Relaxed structures from a DFT study of these cases:
- a Si dangling bond (backed by one Ge, one O and one Si) with added F near the interface of HfO2/SiO2 on Si0.5Ge0.5(001) strained to Si
- a Si dangling bond (backed by one Ge, one O and one Si) near the interface of HfO2/SiO2 on Si0.5Ge0.5(001) strained to Si

They can include metastable forms and reference structures, such as a clean host or a free molecule. Learned potentials proposed many of the starting structures, and made any amorphous part.

A periodic cell (FGe40H3Hf33O130Si82), relaxed in r2SCAN:
289
Lattice="10.8885 0 0 0 10.8885 0 1.0953 -0.3708 38.3968" pbc="T T T"
O 2.744 2.823 0.031
O 8.271 8.268 0.022
Si 7.354 1.935 0.123
Si 3.969 3.897 0.167
Si 1.98 7.02 0.234
Si 3.965 9.446 0.241
Si 1.525 1.767 0.276
Si 7.229 7.044 0.297
Si 9.055 3.675 0.363
O 9.455 10.553 0.659
Si 0.222 8.01 1.443
Si 2.768 0.127 1.476
Si 5.603 2.788 1.463
Ge 5.577 8.258 1.491
Si 8.283 0.358 1.582
Si 3.017 5.512 1.602
Si 8.267 5.46 1.645
Ge 10.868 2.844 1.651
Si 4.216 1.42 2.866
Si 9.712 6.802 2.94
Ge 1.449 9.563 2.851
Ge 6.967 9.691 2.876
Ge 1.479 4.239 2.954
Ge 6.844 4.16 3.013
Ge 4.268 6.925 3.024
Ge 9.595 1.505 3.158
Si 8.336 8.245 4.246
Si 5.534 0.076 4.317
Si 2.862 2.787 4.264
Si 2.853 8.305 4.341
Ge 0.131 0.027 4.382
Si 11.01 5.529 4.416
Si 8.254 2.892 4.473
Ge 5.568 5.548 4.476
Ge 1.523 6.904 5.745
Ge 6.909 1.422 5.75
Ge 1.538 1.453 5.751
Ge 4.127 4.138 5.772
Si 9.662 4.192 5.829
Ge 7.016 6.944 5.788
Si 4.217 9.619 5.76
Ge 9.613 9.561 5.768
Si 2.883 0.083 7.166
Si 8.294 0.084 7.153
Ge 5.548 2.794 7.178
Si 11.004 2.781 7.168
Si 8.338 5.548 7.208
Si 2.849 5.553 7.178
Ge 11.02 8.225 7.193
Si 5.561 8.255 7.167
Ge 4.198 1.44 8.621
Si 9.645 1.416 8.552
Ge 1.501 4.165 8.555
Ge 6.944 4.175 8.586
Si 4.226 6.868 8.564
Ge 1.517 9.618 8.587
Ge 6.965 9.601 8.567
Ge 9.649 6.886 8.653
Si 10.953 0.041 9.954
Ge 5.619 0.082 10.018
Si 8.295 2.758 9.954
Si 2.889 2.87 9.987
Si 5.546 5.511 9.984
Ge 11.031 5.495 10.044
Si 2.899 8.228 9.957
Si 8.304 8.271 10.032
Ge 1.498 1.426 11.228
Ge 9.581 4.12 11.399
Si 4.251 4.174 11.439
Ge 1.548 6.907 11.413
Ge 6.928 6.862 11.382
Ge 4.255 9.565 11.399
Si 9.639 9.605 11.441
Ge 6.989 1.446 11.481
Si 2.877 0.137 12.63
Ge 11.004 2.694 12.703
Si 8.259 5.517 12.809
Si 2.93 5.565 12.816
Si 11.012 8.242 12.791
Si 8.292 0.01 12.909
Si 5.579 2.8 12.864
Ge 5.627 8.221 12.908
Ge 1.515 4.122 14.017
Ge 1.578 9.655 14.029
Si 4.203 1.358 14.138
Si 9.656 6.867 14.154
Ge 9.708 1.335 14.254
Ge 6.929 4.164 14.306
Ge 4.172 6.916 14.378
Ge 6.997 9.572 14.476
Si 10.858 5.269 15.346
Si 2.607 2.552 15.367
Si 0.51 0.233 15.515
Si 8.666 3.021 15.494
Si 3.231 8.832 15.515
Si 5.014 10.487 15.505
Si 5.811 5.806 15.656
Si 8.23 7.873 15.77
O 1.529 1.446 15.915
O 9.773 4.159 15.949
O 7.015 6.829 16.067
H 0.717 5.923 16.442
O 3.087 3.323 16.717
O 8.142 2.245 16.831
H 5.241 0.088 16.896
O 11.182 10.313 16.929
O 2.463 8.713 16.989
O 5.13 5.435 17.085
O 8.925 8.072 17.256
Si 1.272 9.401 17.872
Si 2.607 3.383 18.265
O 6.477 3.561 18.275
O 10.051 5.917 18.338
Si 7.867 2.733 18.35
O 1.082 3.981 18.367
Si 5.319 4.666 18.483
Si 9.796 7.507 18.518
O 11.223 8.268 18.544
O 9.247 3.474 18.817
O 2.696 1.9 18.882
O 3.826 4.219 18.966
Si 10.527 4.492 18.972
O 1.973 10.268 19.042
O 7.488 1.498 19.296
O 5.948 5.593 19.654
Si 2.101 0.774 19.861
O 9.018 7.75 19.954
O 0.607 1.302 20.242
O 6.71 10.068 20.315
O 10.77 4.715 20.545
Si 7.575 0.544 20.586
O 9.173 0.254 20.764
Si 6.434 5.181 21.149
O 2.981 0.59 21.2
Si 10.427 1.029 21.397
O 7.882 4.52 21.392
Si 9.239 7.983 21.552
Hf 6.054 8.791 21.647
O 5.343 4.136 21.781
O 6.44 6.648 21.863
O 10.426 8.926 21.908
O 7.125 1.204 21.983
O 3.315 5.741 22.002
O 10.069 2.407 22.248
Hf 9.767 4.455 22.162
O 4.208 8.214 22.235
O 9.361 6.567 22.398
O 7.909 8.57 22.393
O 2.907 3.129 22.512
Si 3.948 4.35 22.536
O 1.608 7.677 22.488
O 11.072 0.259 22.672
Si 3.071 7.165 22.714
O 5.446 10.262 22.913
Hf 3.202 1.013 23.121
O 11.348 4.801 23.478
Hf 0.742 9.21 23.458
O 2.632 9.939 23.615
Hf 7.638 6.618 23.677
Hf 6.636 0.833 23.874
O 4.955 1.934 23.925
O 1.639 1.789 24.058
O 3.899 4.585 24.192
O 6.534 4.983 24.164
Hf 10.485 1.514 24.3
O 8.918 4.845 24.284
O 8.463 1.963 24.351
O 3.402 7.186 24.388
O 5.94 7.59 24.399
Hf 1.902 3.804 24.502
Hf 4.493 9.172 24.463
O 11.52 7.798 24.994
Hf 10.488 6.003 25.077
O 8.793 7.428 25.129
O 10.695 10.576 25.073
O 6.278 10.124 25.225
Hf 5.107 5.893 25.333
O 3.77 0.303 25.394
Hf 7.565 3.584 25.371
O 11.056 3.053 25.59
O 1.437 5.452 25.807
O 6.64 1.645 25.885
Hf 4.601 2.166 26.06
O 2.774 2.978 26.22
O 5.646 3.977 26.274
Hf 2.22 7.287 26.343
O 3.778 8.744 26.368
O 6.773 6.221 26.676
O 3.821 5.987 26.847
O 8.66 9.741 26.857
O 9.831 5.947 26.95
Hf 8.356 7.558 27.124
Hf 10.576 10.395 27.133
Hf 6.871 10.607 27.095
O 1.518 0.745 27.191
O 1.337 9.09 27.2
Hf 3.081 10.441 27.245
O 8.056 3.715 27.269
O 9.984 1.427 27.365
Hf 0.996 2.683 27.481
O 4.763 0.847 27.685
O 6.567 8.77 27.898
Hf 6.58 4.877 28.262
O 10.032 7.905 28.349
O 2.024 6.877 28.402
O 7.34 1.089 28.525
O 10.455 3.867 28.536
O 2.31 3.74 28.643
Hf 8.947 2.449 28.74
O 4.978 3.625 28.807
Hf 3.448 5.436 28.83
O 8.073 6.161 28.925
Hf 10.007 5.802 29.084
O 5.296 6.35 29.205
O 2.819 9.688 29.205
O 10.671 10.301 29.215
Hf 0.891 8.476 29.293
Hf 5.681 1.835 29.547
O 0.969 1.812 29.709
O 7.37 3.409 29.766
Hf 5.889 8.301 29.754
O 5.482 10.43 29.983
O 3.807 1.446 30.22
O 11.154 6.865 30.413
Hf 2.433 2.9 30.517
O 9.32 1.795 30.639
O 2.966 5.041 30.706
O 7.501 8.361 30.759
Hf 3.676 10.308 30.851
Hf 10.954 0.43 30.963
O 9.629 4.581 31.057
O 4.482 8.42 31.21
O 0.955 9.298 31.209
O 5.955 2.38 31.599
Hf 8.016 3.128 31.782
O 2.026 0.77 31.927
O 1.149 3.579 31.994
Si 10.673 4.409 32.267
Si 7.832 8.376 32.344
O 3.615 3.3 32.374
O 7.156 4.834 32.4
Hf 11.257 7.752 32.414
O 9.264 7.71 32.519
O 2.484 7.124 32.568
O 9.992 0.111 32.726
Hf 2.621 5.092 32.777
Si 4.918 2.499 32.862
O 11.349 5.71 32.934
O 6.578 7.514 33.039
O 3.268 9.752 33.032
O 7.643 9.855 32.951
O 7.883 1.633 33.074
O 4.324 1.024 33.222
O 4.808 5.868 33.228
Si 2.806 0.39 33.327
Hf 4.136 7.878 33.271
O 9.832 3.514 33.371
Si 6.453 5.867 33.385
Si 8.552 0.223 33.473
O 5.517 3.212 34.202
O 11.309 8.663 34.165
O 1.969 0.726 34.63
O 2.627 5.044 34.741
O 7.245 5.792 34.811
Si 10.069 3.433 35.038
O 8.438 0.132 35.133
O 3.503 7.511 35.125
O 11.588 2.868 35.37
O 9.734 4.934 35.512
O 9.332 7.452 35.488
O 8.86 2.575 35.635
Si 10.879 8.002 35.553
Si 2.011 1.909 35.749
O 3.562 2.437 35.668
Si 5.175 2.756 35.747
Si 8.562 6.045 35.735
Si 2.537 6.326 35.716
O 11.872 6.764 35.836
O 6.305 1.582 36.004
Si 7.936 1.324 36.142
O 11.072 9.011 36.814
O 5.415 3.825 36.961
O 1.858 1.238 37.213
O 2.882 5.847 37.23
O 7.977 5.994 37.249
F 5.696 9.683 37.298
H 10.691 3.787 37.473
O 3.971 7.955 38.189
Si 10.755 8.733 38.38

A periodic cell (FGe40H3Hf33O130Si82), relaxed in r2SCAN:
289
Lattice="10.8885 0 0 0 10.8885 0 1.0953 -0.3708 38.3968" pbc="T T T"
O 2.841 2.749 0.011
O 8.312 8.118 0.058
Si 9.459 9.267 0.145
Si 4.033 3.857 0.167
Si 1.586 1.744 0.27
Si 1.959 7.039 0.254
Si 7.215 6.958 0.347
Si 4.014 9.42 0.277
Si 7.486 1.805 0.431
Si 9.115 3.616 0.444
Si 0.196 8.102 1.448
Si 2.814 0.099 1.505
Si 5.644 2.743 1.545
Ge 5.606 8.211 1.539
Si 8.474 0.039 1.576
Si 3.023 5.48 1.587
Ge 0.068 2.794 1.685
Si 8.304 5.406 1.69
Si 4.25 1.378 2.917
Si 9.756 6.785 2.948
Ge 1.534 9.509 2.897
Ge 1.548 4.19 2.989
Ge 4.314 6.832 3.04
Ge 7.013 9.597 2.95
Ge 9.748 1.312 3.117
Ge 6.924 4.082 3.071
Si 2.913 2.739 4.315
Si 8.38 8.166 4.305
Si 5.579 0.019 4.351
Si 8.354 2.729 4.426
Si 0.166 5.486 4.418
Si 2.92 8.218 4.365
Ge 5.631 5.476 4.507
Ge 0.252 10.833 4.464
Ge 1.611 1.405 5.815
Ge 6.974 1.353 5.769
Ge 4.185 4.085 5.811
Si 9.717 4.093 5.799
Ge 1.567 6.842 5.769
Ge 7.063 6.871 5.834
Si 4.269 9.548 5.784
Ge 9.669 9.498 5.802
Si 2.95 0.017 7.203
Si 8.349 0.021 7.182
Ge 5.613 2.733 7.195
Si 11.054 2.729 7.195
Si 8.392 5.447 7.206
Si 2.897 5.498 7.205
Si 5.613 8.194 7.199
Ge 11.07 8.16 7.224
Ge 4.265 1.379 8.643
Si 9.693 1.363 8.576
Ge 1.551 4.11 8.581
Ge 6.995 4.112 8.611
Si 4.271 6.815 8.591
Ge 7.018 9.54 8.594
Ge 1.565 9.56 8.612
Ge 9.695 6.803 8.658
Ge 5.676 0.025 10.045
Si 11.002 -0.014 9.974
Si 8.342 2.7 9.979
Si 2.943 2.81 10.002
Si 5.595 5.455 10.002
Si 2.945 8.175 9.983
Si 8.356 8.199 10.041
Ge 11.08 5.437 10.067
Ge 1.545 1.374 11.246
Ge 9.623 4.069 11.418
Ge 6.971 6.81 11.399
Ge 1.591 6.857 11.433
Ge 4.298 9.518 11.418
Ge 7.036 1.393 11.507
Si 4.298 4.12 11.456
Si 9.684 9.545 11.453
Si 2.923 0.089 12.653
Ge 11.046 2.643 12.716
Si 2.974 5.515 12.829
Si 8.302 5.469 12.826
Si 11.056 8.192 12.811
Si 8.337 -0.047 12.923
Si 5.622 2.75 12.885
Ge 5.667 8.174 12.918
Ge 1.551 4.078 14.025
Ge 1.616 9.612 14.047
Si 4.243 1.316 14.163
Si 9.694 6.823 14.171
Ge 9.744 1.29 14.267
Ge 6.965 4.124 14.322
Ge 4.206 6.88 14.386
Ge 7.031 9.526 14.484
Si 2.64 2.513 15.38
Si 10.899 5.225 15.359
Si 0.545 0.193 15.526
Si 8.702 2.982 15.504
Si 3.265 8.792 15.538
Si 5.053 10.442 15.524
Si 5.842 5.773 15.662
Si 8.26 7.835 15.775
O 1.567 1.403 15.928
O 9.816 4.111 15.96
O 7.054 6.783 16.085
H 0.762 5.875 16.454
O 3.1 3.303 16.726
O 8.167 2.217 16.842
H 5.292 0.036 16.916
O 11.21 10.276 16.938
O 2.498 8.684 17.014
O 5.13 5.419 17.08
O 8.952 8.065 17.255
Si 1.298 9.371 17.888
Si 2.615 3.367 18.271
O 6.494 3.563 18.259
O 10.055 5.902 18.33
Si 7.877 2.725 18.35
O 1.092 3.969 18.379
Si 5.325 4.654 18.479
Si 9.812 7.493 18.52
O 11.248 8.237 18.557
O 9.255 3.461 18.828
O 2.699 1.884 18.885
O 3.837 4.201 18.97
Si 10.534 4.483 18.974
O 1.982 10.25 19.06
O 7.475 1.499 19.297
O 5.947 5.589 19.646
Si 2.095 0.765 19.866
O 9.025 7.745 19.948
O 0.597 1.295 20.231
O 6.695 10.075 20.316
O 10.768 4.726 20.545
Si 7.561 0.55 20.588
O 9.158 0.265 20.769
Si 6.416 5.194 21.148
O 2.966 0.599 21.211
Si 10.416 1.042 21.391
O 7.864 4.536 21.399
Si 9.229 7.997 21.544
Hf 6.031 8.806 21.65
O 5.32 4.156 21.781
O 6.418 6.667 21.85
O 10.406 8.954 21.9
O 7.107 1.217 21.98
O 3.291 5.762 21.996
O 10.057 2.425 22.237
Hf 9.753 4.473 22.156
O 4.178 8.238 22.209
O 9.353 6.586 22.398
O 7.895 8.58 22.381
O 2.882 3.15 22.508
Si 3.923 4.37 22.531
O 1.581 7.697 22.482
O 11.065 0.283 22.671
Si 3.047 7.19 22.701
O 5.423 10.285 22.91
Hf 3.18 1.041 23.127
O 11.325 4.821 23.474
Hf 0.722 9.236 23.45
O 2.612 9.96 23.618
Hf 7.619 6.647 23.665
Hf 6.61 0.857 23.87
O 4.935 1.967 23.918
O 1.617 1.817 24.065
O 6.504 5.019 24.15
O 3.872 4.609 24.187
Hf 10.464 1.544 24.293
O 8.438 1.989 24.339
O 8.893 4.874 24.278
O 3.381 7.215 24.376
O 5.914 7.627 24.369
Hf 1.876 3.833 24.505
Hf 4.469 9.202 24.458
O 11.495 7.833 24.988
Hf 10.463 6.037 25.066
O 8.767 7.461 25.118
O 10.665 10.604 25.065
O 6.25 10.155 25.225
Hf 7.535 3.615 25.342
Hf 5.074 5.934 25.315
O 3.746 0.343 25.385
O 11.03 3.081 25.589
O 1.413 5.486 25.797
O 6.613 1.679 25.879
Hf 4.575 2.207 26.055
O 2.748 3.014 26.229
O 5.62 4.02 26.259
Hf 2.188 7.323 26.34
O 3.747 8.779 26.36
O 6.734 6.278 26.652
O 3.793 6.032 26.837
O 9.823 6 26.939
O 8.633 9.775 26.854
Hf 6.849 -0.24 27.091
Hf 8.331 7.592 27.115
Hf 10.553 10.424 27.12
O 1.486 0.78 27.177
O 8.029 3.763 27.234
O 1.312 9.124 27.198
Hf 3.05 10.479 27.234
O 9.955 1.457 27.361
Hf 0.97 2.719 27.488
O 4.723 0.892 27.681
O 6.526 8.819 27.888
Hf 6.542 4.92 28.221
O 1.975 6.908 28.4
O 10.005 7.95 28.351
O 7.298 1.138 28.522
O 10.422 3.918 28.531
O 2.273 3.796 28.647
Hf 8.908 2.5 28.706
O 4.937 3.67 28.779
Hf 3.41 5.477 28.821
O 8.055 6.177 28.876
Hf 9.987 5.859 29.082
O 5.257 6.391 29.176
O 2.802 9.725 29.196
O 10.652 10.339 29.203
Hf 0.865 8.516 29.309
Hf 5.63 1.885 29.535
O 0.958 1.872 29.673
O 7.33 3.475 29.732
Hf 5.797 8.33 29.719
O 5.442 10.488 29.988
O 3.761 1.511 30.224
O 11.1 6.942 30.444
Hf 2.389 2.974 30.528
O 9.311 1.887 30.6
O 2.939 5.119 30.708
O 7.413 8.201 30.697
Hf 3.639 10.366 30.848
Hf 10.931 0.495 30.913
O 9.567 4.674 31.061
O 4.435 8.473 31.218
O 0.95 9.366 31.217
O 5.879 2.514 31.567
Hf 7.96 3.249 31.723
O 1.977 0.863 31.927
O 1.085 3.695 31.974
Si 10.606 4.509 32.279
Si 7.741 8.405 32.266
O 3.53 3.386 32.398
O 7.103 4.932 32.404
O 9.202 7.845 32.533
Hf 11.194 7.874 32.473
O 9.911 0.096 32.602
O 2.423 7.219 32.59
O 7.492 9.955 32.631
Si 4.86 2.607 32.843
Hf 2.543 5.191 32.785
O 7.833 1.707 32.948
O 11.263 5.818 32.949
O 3.241 9.842 33.023
O 6.529 7.593 33.083
Si 8.436 0.248 33.244
O 4.29 1.123 33.211
Si 2.778 0.48 33.316
O 4.751 5.948 33.269
Hf 4.086 7.959 33.292
O 9.786 3.584 33.372
Si 6.401 5.941 33.418
O 5.462 3.327 34.178
O 11.221 8.721 34.267
O 1.949 0.78 34.632
O 2.464 5.197 34.748
O 7.208 5.84 34.834
O 8.289 0.066 34.867
Si 10.004 3.433 35.036
O 3.439 7.615 35.145
O 11.529 2.881 35.385
O 8.805 2.512 35.568
O 9.671 4.916 35.569
O 9.282 7.467 35.576
O 3.508 2.543 35.655
Si 5.136 2.8 35.705
Si 10.78 8.137 35.698
O 6.22 1.575 35.837
Si 1.978 1.957 35.757
Si 8.517 6.054 35.786
Si 2.465 6.451 35.767
Si 7.828 1.24 35.876
O 11.846 6.975 36.059
O 10.84 9.213 36.948
O 5.463 3.796 36.96
O 1.881 1.258 37.217
O 2.892 5.884 37.233
O 7.916 5.949 37.293
F 5.735 9.633 37.322
O 8.176 0.788 37.377
H 10.688 3.661 37.508
O 4.005 7.942 38.24

A periodic cell (FGe40H3Hf33O130Si82), relaxed in HSE06:
289
Lattice="10.8885 0 0 0 10.8885 0 1.0953 -0.3708 38.3968" pbc="T T T"
O 2.843 2.731 0.029
O 8.313 8.108 0.077
Si 4.029 3.84 0.174
Si 9.458 9.255 0.152
Si 1.589 1.728 0.276
Si 1.954 7.032 0.256
Si 4.008 9.412 0.281
Si 7.479 1.796 0.444
Si 7.215 6.951 0.352
Si 9.104 3.601 0.46
Si 2.815 0.09 1.512
Si 0.193 8.09 1.453
Ge 5.602 8.2 1.54
Si 8.469 0.027 1.577
Si 5.638 2.732 1.555
Si 3.017 5.468 1.583
Ge 0.064 2.78 1.685
Si 8.3 5.398 1.695
Si 4.247 1.367 2.923
Si 9.754 6.775 2.949
Ge 1.531 9.499 2.896
Ge 1.543 4.181 2.987
Ge 4.309 6.82 3.038
Ge 7.008 9.587 2.95
Ge 9.744 1.299 3.116
Ge 6.919 4.074 3.075
Si 2.908 2.73 4.312
Si 8.377 8.156 4.301
Si 5.575 0.009 4.351
Si 8.353 2.721 4.423
Si 0.161 5.475 4.416
Si 2.918 8.21 4.363
Ge 5.625 5.468 4.509
Ge 0.25 10.822 4.463
Ge 6.972 1.344 5.764
Ge 1.607 1.397 5.812
Ge 4.178 4.076 5.809
Si 9.713 4.083 5.796
Ge 1.564 6.833 5.764
Ge 7.06 6.863 5.832
Si 4.265 9.539 5.781
Ge 9.665 9.488 5.799
Si 2.948 0.008 7.197
Si 8.347 0.014 7.177
Ge 5.61 2.724 7.189
Si 11.05 2.722 7.19
Si 8.39 5.438 7.201
Si 2.894 5.492 7.201
Si 5.608 8.188 7.194
Ge 11.067 8.151 7.218
Ge 4.262 1.372 8.639
Si 9.69 1.356 8.569
Ge 1.547 4.103 8.574
Ge 6.992 4.103 8.604
Si 4.268 6.808 8.584
Ge 7.016 9.534 8.586
Ge 1.562 9.552 8.605
Ge 9.693 6.794 8.653
Ge 5.675 0.019 10.039
Si 10.997 -0.021 9.963
Si 8.34 2.692 9.971
Si 2.941 2.806 9.994
Si 5.59 5.448 9.991
Si 2.945 8.169 9.975
Si 8.354 8.194 10.033
Ge 11.079 5.43 10.062
Ge 1.542 1.367 11.233
Si 4.295 4.115 11.445
Ge 9.62 4.062 11.411
Ge 6.966 6.804 11.386
Ge 1.59 6.852 11.426
Ge 4.297 9.511 11.411
Si 9.682 9.539 11.441
Ge 7.034 1.387 11.501
Si 2.923 0.087 12.64
Ge 11.042 2.632 12.705
Si 2.978 5.512 12.818
Si 8.298 5.466 12.811
Si 11.051 8.187 12.797
Si 8.337 -0.056 12.91
Si 5.616 2.746 12.872
Ge 5.667 8.167 12.909
Ge 1.55 4.074 14.006
Ge 1.615 9.607 14.031
Si 4.24 1.313 14.149
Si 9.687 6.82 14.155
Ge 9.741 1.281 14.256
Ge 6.96 4.123 14.303
Ge 4.208 6.877 14.379
Ge 7.031 9.517 14.471
Si 10.89 5.219 15.334
Si 2.636 2.51 15.365
Si 0.547 0.19 15.511
Si 8.694 2.979 15.484
Si 3.268 8.793 15.521
Si 5.054 10.439 15.502
Si 5.848 5.771 15.654
Si 8.261 7.83 15.765
O 1.564 1.401 15.903
O 9.806 4.108 15.926
O 7.058 6.779 16.073
H 0.744 5.864 16.436
O 3.088 3.297 16.714
O 8.157 2.224 16.825
H 5.295 0.029 16.893
O 11.221 10.277 16.924
O 2.509 8.692 16.999
O 5.144 5.408 17.071
O 8.957 8.06 17.243
Si 1.309 9.375 17.871
Si 7.879 2.725 18.335
Si 2.609 3.369 18.258
O 6.49 3.55 18.264
O 10.069 5.911 18.326
O 1.092 3.979 18.373
Si 5.326 4.646 18.471
Si 9.823 7.5 18.508
O 11.257 8.243 18.535
O 9.252 3.475 18.799
O 2.683 1.89 18.877
O 3.835 4.197 18.949
Si 10.533 4.488 18.963
O 1.99 10.254 19.044
O 7.497 1.496 19.284
O 5.943 5.577 19.64
Si 2.089 0.766 19.854
O 9.046 7.758 19.937
O 0.589 1.277 20.224
O 6.692 10.081 20.301
O 10.751 4.712 20.535
Si 7.559 0.55 20.577
O 9.152 0.262 20.775
Si 6.405 5.193 21.146
O 2.961 0.611 21.197
Si 10.413 1.037 21.387
O 7.849 4.539 21.41
Si 9.228 7.993 21.537
Hf 6.026 8.805 21.628
O 5.306 4.165 21.781
O 6.404 6.667 21.84
O 10.394 8.946 21.927
O 7.098 1.216 21.964
O 3.281 5.773 22.002
O 10.057 2.42 22.23
Hf 9.742 4.472 22.15
O 4.181 8.242 22.207
O 9.343 6.58 22.382
O 7.886 8.566 22.358
O 2.876 3.165 22.513
Si 3.914 4.383 22.534
O 1.588 7.715 22.481
O 11.062 0.284 22.667
Si 3.048 7.203 22.702
O 5.445 10.269 22.907
Hf 3.164 1.05 23.112
O 11.304 4.816 23.476
Hf 0.726 9.244 23.454
O 2.621 9.972 23.609
Hf 7.611 6.648 23.653
Hf 6.607 0.86 23.855
O 4.92 1.951 23.905
O 1.608 1.83 24.05
O 3.867 4.618 24.186
O 6.5 5.025 24.156
Hf 10.462 1.553 24.283
O 8.432 1.996 24.332
O 8.883 4.879 24.271
O 3.381 7.228 24.373
O 5.912 7.624 24.373
Hf 1.869 3.841 24.506
Hf 4.473 9.208 24.456
O 11.491 7.84 24.987
Hf 10.454 6.043 25.059
O 8.76 7.453 25.11
O 10.667 10.621 25.064
O 6.248 10.169 25.224
Hf 7.527 3.622 25.344
Hf 5.073 5.934 25.32
O 3.74 0.344 25.393
O 11.031 3.078 25.588
O 1.406 5.496 25.783
O 6.603 1.691 25.857
Hf 4.567 2.202 26.038
O 2.742 3.016 26.22
O 5.614 4.021 26.261
Hf 2.185 7.329 26.338
O 3.738 8.787 26.354
O 6.729 6.28 26.658
O 3.784 6.041 26.836
O 9.817 6.007 26.934
O 8.638 9.777 26.85
Hf 6.855 -0.235 27.086
Hf 8.333 7.591 27.111
Hf 10.558 10.437 27.118
O 1.487 0.782 27.184
O 8.016 3.765 27.238
O 1.311 9.13 27.201
Hf 3.049 10.481 27.24
O 9.96 1.465 27.371
Hf 0.968 2.72 27.489
O 4.723 0.906 27.675
O 6.537 8.831 27.891
Hf 6.542 4.928 28.226
O 10.006 7.943 28.349
O 1.971 6.91 28.394
O 7.292 1.149 28.511
O 10.417 3.923 28.528
O 2.274 3.795 28.646
Hf 8.904 2.508 28.707
O 4.94 3.687 28.795
Hf 3.409 5.479 28.819
O 8.056 6.183 28.873
Hf 9.988 5.867 29.076
O 5.249 6.405 29.173
O 2.803 9.725 29.201
O 10.654 10.337 29.197
Hf 0.863 8.519 29.305
Hf 5.628 1.891 29.532
O 0.956 1.877 29.683
O 7.33 3.474 29.737
Hf 5.802 8.341 29.721
O 5.438 10.492 29.975
O 3.764 1.516 30.225
O 11.097 6.945 30.44
Hf 2.391 2.979 30.528
O 9.302 1.88 30.593
O 2.929 5.116 30.702
O 7.413 8.217 30.704
Hf 3.644 10.374 30.85
Hf 10.926 0.494 30.909
O 9.576 4.657 31.079
O 4.449 8.49 31.225
O 0.935 9.365 31.212
O 5.886 2.505 31.573
Hf 7.963 3.247 31.727
O 1.979 0.853 31.926
O 1.1 3.695 31.984
Si 10.619 4.501 32.291
Si 7.75 8.412 32.269
O 3.543 3.396 32.386
O 7.109 4.927 32.419
O 9.208 7.851 32.527
Hf 11.197 7.871 32.473
O 9.914 0.102 32.6
O 2.436 7.223 32.59
O 7.502 9.957 32.645
Si 4.861 2.607 32.842
Hf 2.553 5.197 32.783
O 11.278 5.817 32.939
O 7.848 1.709 32.953
O 3.249 9.847 33.023
O 6.545 7.595 33.086
O 4.283 1.128 33.205
Si 8.446 0.252 33.25
Si 2.777 0.48 33.315
O 4.768 5.961 33.274
Hf 4.095 7.963 33.295
O 9.815 3.583 33.395
Si 6.416 5.946 33.425
O 5.452 3.318 34.183
O 11.216 8.71 34.271
O 1.95 0.783 34.629
O 2.474 5.21 34.743
O 7.221 5.846 34.839
O 8.301 0.07 34.871
Si 10.021 3.428 35.056
O 3.452 7.621 35.146
O 11.542 2.876 35.413
O 8.826 2.502 35.578
O 9.672 4.906 35.588
O 9.295 7.454 35.589
O 3.515 2.524 35.666
Si 5.14 2.787 35.709
Si 10.788 8.131 35.704
O 6.235 1.575 35.83
Si 1.986 1.943 35.768
Si 8.524 6.048 35.797
Si 2.479 6.458 35.764
Si 7.84 1.24 35.88
O 11.863 6.981 36.062
O 5.462 3.773 36.97
O 10.841 9.199 36.959
O 1.897 1.232 37.22
O 2.901 5.89 37.23
O 7.917 5.948 37.298
F 5.721 9.618 37.323
O 8.173 0.794 37.384
H 10.665 3.644 37.52
O 3.991 7.942 38.26
